Relaxed structures: Fm-3m LaTe(100) on P4/mmm CoPt(101)

3 cells of LaTe(100) on 5 of CoPt(101), with [011] along [10-1]; the film is strained by +0.0% and −2.6% in the plane and +0.5% along its normal. The learned potential PET-MAD placed the film on the substrate, for up to three pairs of terminations. DFT then relaxed up to 6 Å on each side of the interface, with the rest of the substrate held and the rest of the film rigid, and the same atoms of each slab alone.

The interface (30 Co, 12 La, 30 Pt and 12 Te atoms), relaxed in r2SCAN+rVV10:
84
Lattice="0 4.573 0 -13.3594 0 0 0 0 38.4" pbc="T T F"
Co -10.687 1.34 7.285
Co -8.016 1.34 7.285
Co -5.344 1.34 7.285
Co -2.672 1.34 7.285
Co 0 1.34 7.285
Pt -12.023 3.627 7.285
Pt -9.352 3.627 7.285
Pt -6.68 3.627 7.285
Pt -4.008 3.627 7.285
Pt -1.336 3.627 7.285
Pt -12.023 0.615 9.454
Pt -9.352 0.615 9.454
Pt -6.68 0.615 9.454
Pt -4.008 0.615 9.454
Pt -1.336 0.615 9.454
Co -10.687 2.901 9.454
Co -8.016 2.901 9.454
Co -5.344 2.901 9.454
Co -2.672 2.901 9.454
Co 0 2.901 9.454
Pt -12.023 2.176 11.622
Pt -9.352 2.176 11.622
Pt -6.68 2.176 11.622
Pt -4.008 2.176 11.622
Pt -1.336 2.176 11.622
Co -10.687 4.463 11.622
Co -8.016 4.463 11.622
Co -5.344 4.463 11.622
Co -2.672 4.463 11.622
Co 0 4.463 11.622
Co -10.671 1.413 13.761
Co -8.027 1.416 13.759
Co -5.334 1.41 13.756
Co -2.667 1.42 13.781
Co -0.007 1.411 13.76
Pt -12.021 3.714 13.803
Pt -9.348 3.713 13.793
Pt -6.677 3.714 13.804
Pt -4.006 3.715 13.8
Pt -1.33 3.713 13.796
Pt -4.015 0.726 15.938
Pt -1.345 0.703 15.944
Pt -12.022 0.756 15.917
Pt -6.694 0.757 15.923
Pt -9.359 0.691 15.957
Co -13.358 2.963 16.003
Co -10.695 2.971 15.968
Co -8.031 2.961 15.966
Co -5.376 2.972 16.007
Co -2.684 2.971 15.956
Co -13.333 4.487 17.946
Co -5.359 4.483 17.938
Co -7.909 4.429 17.988
Co -10.785 4.454 17.996
Co -2.682 4.513 18.068
Pt -9.357 2.306 18.151
Pt -4.01 2.295 18.21
Pt -1.338 2.303 18.203
Pt -12.031 2.205 18.314
Pt -6.68 2.189 18.315
La -4.88 0.436 20.531
La -0.408 0.44 20.541
La -9.341 0.483 20.481
Te -7.109 2.743 21.246
Te -2.645 2.73 21.241
Te -11.557 2.742 21.271
Te -9.335 0.444 24.326
Te -4.882 0.446 24.332
Te -0.43 0.446 24.335
La -11.564 2.73 24.449
La -7.106 2.73 24.44
La -2.656 2.734 24.436
Te -11.561 2.731 27.589
Te -7.108 2.731 27.589
Te -2.655 2.731 27.589
La -9.336 0.444 27.749
La -4.883 0.444 27.749
La -0.429 0.444 27.749
La -11.557 2.729 30.676
La -7.104 2.729 30.676
La -2.65 2.729 30.676
Te -9.33 0.441 31.107
Te -4.877 0.441 31.107
Te -0.424 0.441 31.107

The strained slab of Fm-3m LaTe(100) alone (12 La and 12 Te atoms), relaxed in r2SCAN+rVV10:
24
Lattice="0 4.573 0 -13.3594 0 0 0 0 24" pbc="T T F"
Te -11.565 2.734 6.887
Te -7.112 2.734 6.888
Te -2.659 2.734 6.888
La -9.339 0.448 7.386
La -4.886 0.448 7.386
La -0.432 0.448 7.386
La -11.566 2.736 10.231
La -7.113 2.736 10.232
La -2.66 2.736 10.232
Te -9.34 0.449 10.511
Te -4.886 0.449 10.511
Te -0.433 0.449 10.511
Te -11.566 2.738 13.546
Te -7.113 2.738 13.546
Te -2.659 2.738 13.546
La -9.34 0.451 13.706
La -4.887 0.451 13.706
La -0.434 0.451 13.706
La -11.561 2.736 16.633
La -7.108 2.736 16.633
La -2.655 2.736 16.633
Te -9.335 0.448 17.064
Te -4.882 0.448 17.064
Te -0.429 0.448 17.064
